Relaxed structures: P31c Ge3N4(10-10) on R-3m KLaTe2(10-14)

3 cells of Ge3N4(10-10) on 3 of KLaTe2(10-14), with [1-213] along [20-2-1]; the film is strained by −1.9% and −4.4% in the plane and +2.2% along its normal. The learned potential PET-MAD placed the film on the substrate, for up to three pairs of terminations. DFT then relaxed up to 6 Å on each side of the interface, with the rest of the substrate held and the rest of the film rigid, and the same atoms of each slab alone.

The interface (108 Ge, 18 K, 18 La, 144 N and 36 Te atoms), relaxed in r2SCAN+rVV10:
324
Lattice="0 9.7339 0 -14.0752 0 0 0 0 53.76" pbc="T T F"
Te -14.07 1.091 6.584
Te -9.379 1.091 6.584
Te -4.687 1.091 6.584
K -11.725 8.154 6.732
K -7.033 8.154 6.732
K -2.341 8.154 6.732
Te -9.384 5.429 6.89
Te -4.692 5.429 6.89
Te 0 5.429 6.89
La -11.726 3.167 6.965
La -7.035 3.167 6.965
La -2.343 3.167 6.965
K -9.383 0.673 10.107
K -4.692 0.673 10.107
K 0 0.673 10.107
Te -11.73 3.317 10.086
Te -7.038 3.317 10.086
Te -2.347 3.317 10.086
La -9.383 5.57 10.114
La -4.691 5.57 10.114
La 0.001 5.57 10.114
Te -11.734 7.782 10.252
Te -7.042 7.782 10.252
Te -2.35 7.782 10.252
Te -9.383 5.584 13.362
Te -4.692 5.584 13.362
Te 0 5.584 13.362
K -11.729 2.95 13.496
K -7.038 2.95 13.496
K -2.346 2.95 13.496
La -11.729 7.816 13.496
La -7.038 7.816 13.496
La -2.346 7.816 13.496
Te -9.383 0.315 13.631
Te -4.692 0.315 13.631
Te 0 0.315 13.631
Te -11.729 7.846 16.737
Te -7.038 7.846 16.737
Te -2.346 7.846 16.737
La -9.383 0.344 16.872
La -4.692 0.344 16.872
La 0 0.344 16.872
K -9.383 5.211 16.872
K -4.692 5.211 16.872
K 0 5.211 16.872
Te -11.729 2.576 17.007
Te -7.038 2.576 17.007
Te -2.346 2.576 17.007
Te -14.019 0.388 20.052
Te -9.367 0.47 20.134
Te -4.721 0.495 20.126
La -2.264 2.603 20.23
La -11.745 2.738 20.224
La -7.054 2.728 20.183
K -11.689 7.429 20.213
K -7.107 7.535 20.215
K -2.283 7.537 20.162
Te -9.383 4.814 20.427
Te -0.031 4.826 20.388
Te -4.624 4.915 20.365
K -13.822 9.492 23.331
La -4.445 5.475 23.416
K -9.183 0.284 23.605
Te -12.034 2.398 23.616
Te -1.877 2.932 23.625
Te -6.934 7.58 23.598
Te -2.436 7.704 23.552
Te -11.185 6.915 23.697
Te -6.747 3.24 23.802
K -4.907 0.247 24.897
La -9.859 3.98 25.312
La -0.264 6.437 25.491
Ge -1.733 1.748 25.965
Ge -6.506 4.585 26.04
Ge -11.045 8.036 25.961
Ge -12.412 1.556 26.115
Ge -7.632 7.837 26.152
N -12.206 9.477 26.323
N -7.6 6.03 26.42
N -2.878 0.429 26.798
N -0.08 1.809 26.796
N -11.15 2.623 26.81
N -2.814 2.914 26.807
N -9.429 8.284 26.793
N -4.916 5.09 26.859
N -1.812 5.73 26.903
N -6.394 8.866 26.861
N -5.568 1.881 27.023
N -7.782 3.615 27.042
Ge -3.144 4.586 27.005
N -12.306 7.011 26.977
N -0.766 8.212 27.087
N -10.218 5.186 27.17
Ge -3.943 1.738 27.648
Ge -13.185 8.535 27.619
Ge -8.54 5.177 27.752
Ge -2.006 9.14 28.014
Ge -6.747 2.581 28.14
Ge -11.451 5.956 28.198
Ge -6.677 9.424 28.535
Ge -11.354 2.992 28.583
Ge -1.923 6.325 28.637
Ge -0.241 1.882 28.676
Ge -9.609 8.394 28.673
Ge -5.098 5.157 28.754
N -7.538 1.248 29.014
N -12.273 4.554 28.965
N -3.249 4.948 29.019
N -2.864 7.83 28.961
N -1.266 0.518 29.323
N -12.61 1.839 29.286
N -10.293 0.187 29.363
N -3.642 2.127 29.435
N -0.914 3.402 29.396
N -6.02 3.762 29.392
N -10.652 7.066 29.397
N -7.944 8.34 29.352
N -12.979 8.71 29.422
N -8.3 5.458 29.499
N -5.606 6.673 29.486
N -9.836 2.957 29.621
N -5.164 9.445 29.608
N -0.469 6.194 29.691
Ge -11.968 0.341 30.046
Ge -9.035 1.337 30.006
Ge -2.62 3.49 30.021
Ge -13.742 4.574 30.023
Ge -4.349 7.879 30.015
Ge -7.32 6.853 30.081
Ge -4.467 1.05 30.606
Ge -9.139 4.305 30.612
Ge -13.803 7.59 30.597
Ge -1.462 0.322 31.152
Ge -6.161 3.561 31.195
Ge -10.84 6.82 31.191
N -3.188 0.366 31.698
N -5.551 1.94 31.715
N -7.879 3.611 31.698
N -10.243 5.184 31.715
N -12.571 6.856 31.698
N -0.859 8.429 31.715
N -8.891 0.991 31.812
N -13.582 4.235 31.812
N -4.199 7.48 31.812
N -11.852 0.299 31.864
N -2.468 3.543 31.864
N -7.16 6.788 31.864
N -0.437 1.439 32.186
N -5.129 4.684 32.186
N -9.82 7.929 32.186
Ge -0.807 3.169 32.515
Ge -5.499 6.414 32.515
Ge -10.19 9.659 32.515
Ge -8.415 2.356 32.924
Ge -13.107 5.601 32.924
Ge -3.724 8.845 32.924
Ge -13.106 0.733 33.102
Ge -3.723 3.977 33.102
Ge -8.415 7.222 33.102
Ge -5.5 1.547 33.508
Ge -10.192 4.792 33.508
Ge -0.809 8.037 33.508
N -9.821 3.063 33.84
N -0.437 6.308 33.84
N -5.129 9.552 33.84
N -7.159 1.923 34.162
N -4.198 2.611 34.212
N -11.851 5.168 34.162
N -8.89 5.856 34.212
N -2.467 8.412 34.162
N -13.582 9.1 34.212
N -10.241 0.319 34.308
N -12.571 1.989 34.326
N -0.857 3.563 34.308
N -3.188 5.233 34.326
N -5.549 6.808 34.308
N -7.879 8.478 34.326
Ge -10.846 1.944 34.838
Ge -1.462 5.189 34.838
Ge -6.154 8.434 34.838
Ge -13.819 2.71 35.434
Ge -4.435 5.954 35.434
Ge -9.127 9.199 35.434
Ge -7.319 1.928 35.984
Ge -4.379 2.998 35.996
Ge -12.011 5.172 35.984
Ge -9.071 6.242 35.996
Ge -2.627 8.417 35.984
Ge -13.763 9.487 35.996
N -0.501 1.341 36.332
N -5.193 4.586 36.332
N -9.885 7.831 36.332
N -8.3 0.547 36.643
N -5.621 1.821 36.608
N -10.646 2.171 36.649
N -12.992 3.792 36.643
N -10.312 5.066 36.608
N -1.262 5.416 36.649
N -3.608 7.036 36.643
N -0.929 8.31 36.608
N -5.954 8.66 36.649
N -3.276 0.198 36.685
N -7.968 3.442 36.685
N -12.659 6.687 36.685
N -2.846 2.964 36.961
N -7.538 6.209 36.961
N -12.23 9.454 36.961
Ge -4.974 0.306 37.31
Ge -2.035 1.375 37.296
Ge -9.666 3.551 37.31
Ge -6.726 4.619 37.296
Ge -0.283 6.795 37.31
Ge -11.418 7.864 37.296
Ge -11.472 1.089 37.857
Ge -2.088 4.333 37.857
Ge -6.78 7.578 37.857
Ge -8.501 0.322 38.455
Ge -13.192 3.566 38.455
Ge -3.809 6.811 38.455
N -10.225 0.366 38.965
N -12.588 1.94 38.983
N -0.842 3.611 38.965
N -3.205 5.184 38.983
N -5.534 6.856 38.965
N -7.897 8.429 38.983
N -4.814 0.299 39.131
N -1.853 0.991 39.08
N -9.506 3.543 39.131
N -6.545 4.235 39.08
N -0.122 6.788 39.131
N -11.237 7.48 39.08
N -7.474 1.439 39.454
N -12.166 4.684 39.454
N -2.783 7.929 39.454
Ge -7.844 3.169 39.783
Ge -12.536 6.414 39.783
Ge -3.153 9.659 39.783
Ge -1.378 2.356 40.191
Ge -6.069 5.601 40.191
Ge -10.761 8.845 40.191
Ge -6.069 0.733 40.37
Ge -10.76 3.977 40.37
Ge -1.377 7.222 40.37
Ge -12.538 1.547 40.776
Ge -3.155 4.792 40.776
Ge -7.846 8.037 40.776
N -2.783 3.063 41.107
N -7.475 6.308 41.107
N -12.167 9.552 41.107
N -0.121 1.923 41.43
N -4.813 5.168 41.43
N -9.505 8.412 41.43
N -11.236 2.611 41.479
N -1.852 5.856 41.479
N -6.544 9.1 41.479
N -3.203 0.319 41.575
N -5.534 1.989 41.594
N -7.895 3.563 41.575
N -10.225 5.233 41.594
N -12.587 6.808 41.575
N -0.842 8.478 41.594
Ge -3.818 1.935 42.074
Ge -8.509 5.18 42.074
Ge -13.201 8.424 42.074
Ge -6.776 2.699 42.71
Ge -11.468 5.943 42.71
Ge -2.085 9.188 42.71
Ge -0.26 1.93 43.276
Ge -11.378 2.975 43.29
Ge -4.952 5.175 43.276
Ge -1.995 6.219 43.29
Ge -9.644 8.419 43.276
Ge -6.687 9.464 43.29
N -7.493 1.325 43.64
N -12.185 4.57 43.64
N -2.801 7.814 43.64
N -12.611 1.744 43.777
N -3.614 2.13 43.847
N -3.227 4.988 43.777
N -8.306 5.375 43.847
N -7.919 8.233 43.777
N -12.998 8.62 43.847
N -1.219 0.518 43.897
N -5.911 3.763 43.897
N -10.603 7.008 43.897
N -10.2 0.053 44.341
N -9.911 2.876 44.313
N -0.817 3.298 44.341
N -0.527 6.12 44.313
N -5.509 6.543 44.341
N -5.219 9.365 44.313
Ge -12.001 0.242 44.469
Ge -2.617 3.487 44.469
Ge -7.309 6.731 44.469
Ge -4.417 1.047 45.086
Ge -8.654 1.657 45.053
Ge -9.109 4.292 45.086
Ge -13.346 4.901 45.053
Ge -13.801 7.536 45.086
Ge -3.962 8.146 45.053
Ge -1.558 0.174 45.703
Ge -6.25 3.418 45.703
Ge -10.942 6.663 45.703
N -7.959 3.215 45.937
N -12.65 6.459 45.937
N -3.267 9.704 45.937
N -11.864 0.18 46.344
N -2.48 3.424 46.344
N -7.172 6.669 46.344
N -5.198 2.049 46.362
Ge -0.642 2.997 46.357
N -9.89 5.294 46.362
Ge -5.334 6.241 46.357
N -0.507 8.538 46.362
Ge -10.025 9.486 46.357
N -8.596 0.686 46.567
N -13.287 3.93 46.567
N -3.904 7.175 46.567
N -0.684 1.291 46.925
N -5.376 4.536 46.925
N -10.068 7.781 46.925
Ge -13.449 0.021 47.185
Ge -4.065 3.266 47.185
Ge -8.757 6.51 47.185

The strained slab of P31c Ge3N4(10-10) alone (108 Ge and 144 N atoms), relaxed in r2SCAN+rVV10:
252
Lattice="0 9.7339 0 -14.0752 0 0 0 0 34.56" pbc="T T F"
Ge -1.688 1.725 6.962
N -3 2.956 7.038
Ge -6.381 4.972 6.964
N -7.692 6.204 7.037
Ge -11.074 8.216 6.964
N -12.385 9.448 7.036
N -10.859 2.334 7.365
N -1.479 5.577 7.366
N -6.17 8.823 7.365
N -2.834 0.479 7.62
Ge -12.293 1.42 7.608
N -0.062 1.878 7.596
N -7.524 3.722 7.619
Ge -2.912 4.661 7.61
N -4.758 5.123 7.595
N -12.216 6.966 7.62
Ge -7.604 7.909 7.612
N -9.45 8.369 7.595
N -5.611 1.645 7.968
N -10.3 4.888 7.967
N -0.918 8.133 7.969
Ge -3.914 1.849 8.263
Ge -8.604 5.093 8.261
Ge -13.297 8.338 8.262
Ge -6.25 0.066 8.877
Ge -6.752 2.687 8.885
Ge -10.942 3.31 8.879
Ge -11.443 5.929 8.884
Ge -1.559 6.554 8.879
Ge -2.061 9.177 8.883
Ge -0.224 1.886 9.498
Ge -4.914 5.13 9.498
Ge -9.607 8.374 9.498
N -7.528 1.253 9.634
N -12.504 1.686 9.597
N -12.219 4.498 9.635
N -3.119 4.93 9.599
N -2.835 7.743 9.634
N -7.813 8.173 9.599
N -1.25 0.54 10.101
N -3.551 2.182 10.054
N -5.941 3.786 10.102
N -8.243 5.426 10.053
N -10.633 7.029 10.101
N -12.935 8.672 10.053
N -10.223 0.145 10.175
N -0.839 3.39 10.175
N -5.53 6.634 10.174
N -9.762 2.98 10.27
N -0.378 6.225 10.27
N -5.071 9.469 10.27
Ge -11.948 0.327 10.684
Ge -8.988 1.375 10.67
Ge -2.564 3.571 10.685
Ge -13.68 4.62 10.67
Ge -7.256 6.815 10.684
Ge -4.296 7.865 10.67
Ge -4.399 1.101 11.247
Ge -9.09 4.346 11.247
Ge -13.781 7.591 11.247
Ge -1.437 0.342 11.884
Ge -6.129 3.586 11.884
Ge -10.821 6.831 11.884
N -3.154 0.394 12.36
N -5.517 1.968 12.377
N -7.845 3.639 12.36
N -10.208 5.212 12.377
N -12.537 6.884 12.36
N -0.825 8.457 12.377
N -11.817 0.327 12.525
N -8.857 1.019 12.474
N -2.434 3.571 12.525
N -13.548 4.263 12.474
N -7.126 6.816 12.525
N -4.165 7.508 12.474
N -0.403 1.467 12.848
N -5.094 4.712 12.848
N -9.786 7.957 12.848
Ge -0.773 3.197 13.177
Ge -5.464 6.442 13.177
Ge -10.156 9.687 13.177
Ge -8.381 2.384 13.585
Ge -13.073 5.629 13.585
Ge -3.689 8.873 13.585
Ge -13.072 0.761 13.764
Ge -3.689 4.005 13.764
Ge -8.38 7.25 13.764
Ge -5.466 1.575 14.17
Ge -10.158 4.82 14.17
Ge -0.774 8.064 14.17
N -9.787 3.091 14.501
N -0.403 6.335 14.501
N -5.095 9.58 14.501
N -7.125 1.951 14.824
N -11.816 5.196 14.824
N -2.433 8.44 14.824
N -4.164 2.639 14.873
N -8.856 5.883 14.873
N -13.547 9.128 14.873
N -10.207 0.346 14.97
N -12.537 2.017 14.988
N -0.823 3.591 14.97
N -3.154 5.261 14.988
N -5.515 6.836 14.97
N -7.845 8.506 14.988
Ge -10.812 1.972 15.499
Ge -1.428 5.217 15.499
Ge -6.12 8.461 15.499
Ge -13.784 2.738 16.096
Ge -4.401 5.982 16.096
Ge -9.093 9.227 16.096
Ge -7.285 1.956 16.645
Ge -11.977 5.2 16.645
Ge -2.593 8.445 16.645
Ge -4.345 3.026 16.657
Ge -9.037 6.27 16.657
Ge -13.729 9.515 16.657
N -0.467 1.369 16.994
N -5.159 4.614 16.994
N -9.851 7.859 16.994
N -3.241 0.226 17.347
N -8.266 0.575 17.305
N -5.586 1.849 17.27
N -10.612 2.199 17.31
N -7.933 3.47 17.347
N -12.958 3.82 17.305
N -10.278 5.093 17.27
N -1.228 5.443 17.31
N -12.625 6.715 17.347
N -3.574 7.064 17.305
N -0.895 8.338 17.27
N -5.92 8.688 17.31
N -2.812 2.992 17.622
N -7.504 6.237 17.622
N -12.196 9.481 17.622
Ge -4.94 0.334 17.971
Ge -2 1.402 17.958
Ge -9.632 3.579 17.971
Ge -6.692 4.647 17.958
Ge -0.248 6.823 17.971
Ge -11.384 7.892 17.958
Ge -11.437 1.117 18.519
Ge -2.054 4.361 18.519
Ge -6.745 7.606 18.519
Ge -8.466 0.35 19.117
Ge -13.158 3.594 19.117
Ge -3.775 6.839 19.117
N -10.191 0.394 19.627
N -12.554 1.968 19.645
N -0.808 3.639 19.627
N -3.171 5.212 19.645
N -5.499 6.884 19.627
N -7.863 8.457 19.645
N -1.819 1.019 19.742
N -6.511 4.263 19.742
N -11.203 7.508 19.742
N -4.78 0.327 19.793
N -9.472 3.571 19.793
N -0.088 6.816 19.793
N -7.44 1.467 20.115
N -12.132 4.712 20.115
N -2.748 7.957 20.115
Ge -7.81 3.197 20.444
Ge -12.502 6.442 20.444
Ge -3.119 9.687 20.444
Ge -1.344 2.384 20.853
Ge -6.035 5.629 20.853
Ge -10.727 8.873 20.853
Ge -6.034 0.761 21.031
Ge -10.726 4.005 21.031
Ge -1.343 7.25 21.031
Ge -12.504 1.575 21.437
Ge -3.12 4.82 21.437
Ge -7.812 8.064 21.437
N -2.749 3.091 21.769
N -7.441 6.335 21.769
N -12.133 9.58 21.769
N -0.087 1.951 22.091
N -11.202 2.639 22.141
N -4.779 5.196 22.091
N -1.818 5.883 22.141
N -9.47 8.44 22.091
N -6.51 9.128 22.141
N -3.169 0.346 22.237
N -7.861 3.591 22.237
N -12.552 6.836 22.237
N -5.499 2.017 22.256
N -10.191 5.261 22.256
N -0.808 8.506 22.256
Ge -3.784 1.963 22.736
Ge -8.475 5.207 22.736
Ge -13.167 8.452 22.736
Ge -6.742 2.727 23.372
Ge -11.434 5.971 23.372
Ge -2.05 9.216 23.372
Ge -0.226 1.958 23.938
Ge -4.918 5.203 23.938
Ge -9.61 8.447 23.938
Ge -11.344 3.002 23.951
Ge -1.961 6.247 23.951
Ge -6.652 9.492 23.951
N -7.459 1.353 24.301
N -12.15 4.598 24.301
N -2.767 7.842 24.301
N -12.576 1.772 24.438
N -3.193 5.016 24.438
N -7.885 8.261 24.438
N -3.58 2.158 24.509
N -8.272 5.403 24.509
N -12.963 8.648 24.509
N -1.185 0.546 24.559
N -5.877 3.791 24.559
N -10.569 7.036 24.559
N -10.166 0.081 25.003
N -9.877 2.904 24.975
N -0.783 3.326 25.003
N -0.493 6.148 24.975
N -5.474 6.571 25.003
N -5.185 9.393 24.975
Ge -11.966 0.27 25.131
Ge -2.583 3.515 25.131
Ge -7.275 6.759 25.131
Ge -4.383 1.075 25.748
Ge -8.62 1.685 25.714
Ge -9.075 4.32 25.748
Ge -13.312 4.929 25.714
Ge -13.767 7.564 25.748
Ge -3.928 8.174 25.714
Ge -1.524 0.201 26.365
Ge -6.216 3.446 26.365
Ge -10.908 6.691 26.365
N -7.925 3.243 26.599
N -12.616 6.487 26.599
N -3.233 9.732 26.599
N -11.829 0.208 27.006
N -5.164 2.077 27.023
Ge -0.608 3.025 27.019
N -2.446 3.452 27.006
N -9.856 5.321 27.023
Ge -5.299 6.269 27.019
N -7.138 6.697 27.006
N -0.472 8.566 27.023
Ge -9.991 9.514 27.019
N -8.562 0.714 27.229
N -13.253 3.958 27.229
N -3.87 7.203 27.229
N -0.65 1.319 27.587
N -5.342 4.564 27.587
N -10.034 7.809 27.587
Ge -13.415 0.049 27.847
Ge -4.031 3.294 27.847
Ge -8.723 6.538 27.847
